Relaxed surfaces of BaWO4 (I41/a)

Miller indices refer to the conventional cell with roughly a = 5.7 Å, c = 12.7 Å. A slab's termination, or an adsorbate's site, needn't be the most stable one. Unless it was free, the lattice is the bulk crystal's, which may come from another functional.

A (001) slab with H2O added as an adsorbate (4 Ba, 2 H, 17 O and 4 W atoms), relaxed in r2SCAN with the first 16 atoms held:
27
Lattice="5.6435 0 0 0 5.6435 0 0 0 27.3065" pbc="T T F"
O 4.445 3.43 6.769
O 1.198 5.036 6.769
Ba 2.822 1.411 7.669
W 0 4.233 7.786
O 0.831 2.936 8.729
O 4.812 5.53 8.729
O 3.569 2.924 9.794
O 2.075 5.541 9.794
Ba 0 1.411 10.844
W 2.822 4.233 10.763
O 1.543 3.53 11.782
O 4.101 4.935 11.782
O 1.543 0.708 13.024
O 4.101 2.114 13.024
W 2.822 1.411 14.043
Ba 0 4.233 13.963
O 3.58 0.117 15.02
O 2.089 2.721 15.019
O 0.837 0.135 16.05
O 4.872 2.73 16.123
W 0.04 1.412 17.035
Ba 2.831 4.245 17.172
O 4.488 0.616 18.061
O 1.26 2.173 18.083
H 1.715 0.725 19.221
O 1.696 5.415 19.43
H 0.797 5.259 19.733

A (001) slab with H2O added as an adsorbate (4 Ba, 2 H, 17 O and 4 W atoms), relaxed in r2SCAN with the first 16 atoms held:
27
Lattice="5.6435 0 0 0 5.6435 0 0 0 27.3065" pbc="T T F"
O 4.445 3.43 6.769
O 1.198 5.036 6.769
Ba 2.822 1.411 7.669
W 0 4.233 7.786
O 0.831 2.936 8.729
O 4.812 5.53 8.729
O 3.569 2.924 9.794
O 2.075 5.541 9.794
Ba 0 1.411 10.844
W 2.822 4.233 10.763
O 1.543 3.53 11.782
O 4.101 4.935 11.782
O 1.543 0.708 13.024
O 4.101 2.114 13.024
W 2.822 1.411 14.043
Ba 0 4.233 13.963
O 3.585 0.122 15.023
O 2.085 2.72 15.016
O 0.847 0.141 16.037
O 4.868 2.743 16.122
W 0.059 1.426 17.018
Ba 2.822 4.251 17.175
O 1.287 2.176 18.049
O 4.537 0.62 18.07
H 1.762 0.77 19.39
H 3.208 0.362 19.493
O 2.314 5.637 19.575

A (001) slab (4 Ba, 16 O and 4 W atoms), relaxed in HSE06+D4 with the first 16 atoms held:
24
Lattice="5.6435 0 0 0 5.6435 0 0 0 27.3065" pbc="T T F"
O 4.445 3.43 6.769
O 1.198 5.036 6.769
Ba 2.822 1.411 7.669
W 0 4.233 7.786
O 0.831 2.936 8.729
O 4.812 5.53 8.729
O 3.569 2.924 9.794
O 2.075 5.541 9.794
Ba 0 1.411 10.844
W 2.822 4.233 10.763
O 1.543 3.53 11.782
O 4.101 4.935 11.782
O 1.543 0.708 13.024
O 4.101 2.114 13.024
W 2.822 1.411 14.043
Ba 0 4.233 13.963
O 3.569 0.106 14.999
O 2.075 2.716 14.999
O 0.836 0.126 16.056
O 4.807 2.696 16.056
W 0 1.411 16.994
Ba 2.822 4.233 17.099
O 4.456 0.597 18
O 1.187 2.225 18

A (001) slab with H2O added as an adsorbate (4 Ba, 2 H, 17 O and 4 W atoms), relaxed in HSE06+D4 with the first 16 atoms held:
27
Lattice="5.6435 0 0 0 5.6435 0 0 0 27.3065" pbc="T T F"
O 4.445 3.43 6.769
O 1.198 5.036 6.769
Ba 2.822 1.411 7.669
W 0 4.233 7.786
O 0.831 2.936 8.729
O 4.812 5.53 8.729
O 3.569 2.924 9.794
O 2.075 5.541 9.794
Ba 0 1.411 10.844
W 2.822 4.233 10.763
O 1.543 3.53 11.782
O 4.101 4.935 11.782
O 1.543 0.708 13.024
O 4.101 2.114 13.024
W 2.822 1.411 14.043
Ba 0 4.233 13.963
O 3.577 0.121 15.01
O 2.091 2.716 15.009
O 0.833 0.141 16.032
O 4.87 2.729 16.109
W 0.034 1.411 17.009
Ba 2.823 4.242 17.146
O 4.488 0.608 18.018
O 1.248 2.163 18.057
H 1.689 0.722 19.202
O 1.707 5.413 19.412
H 0.825 5.222 19.737

A (001) slab with H2O added as an adsorbate (4 Ba, 2 H, 17 O and 4 W atoms), relaxed in HSE06+D4 with the first 16 atoms held:
27
Lattice="5.6435 0 0 0 5.6435 0 0 0 27.3065" pbc="T T F"
O 4.445 3.43 6.769
O 1.198 5.036 6.769
Ba 2.822 1.411 7.669
W 0 4.233 7.786
O 0.831 2.936 8.729
O 4.812 5.53 8.729
O 3.569 2.924 9.794
O 2.075 5.541 9.794
Ba 0 1.411 10.844
W 2.822 4.233 10.763
O 1.543 3.53 11.782
O 4.101 4.935 11.782
O 1.543 0.708 13.024
O 4.101 2.114 13.024
W 2.822 1.411 14.043
Ba 0 4.233 13.963
O 3.579 0.125 15.013
O 2.086 2.714 15.009
O 0.841 0.144 16.036
O 4.865 2.738 16.113
W 0.055 1.428 17.005
Ba 2.817 4.243 17.168
O 1.274 2.186 18.029
O 4.54 0.624 18.052
H 1.784 0.801 19.372
H 3.224 0.386 19.521
O 2.328 0.027 19.573
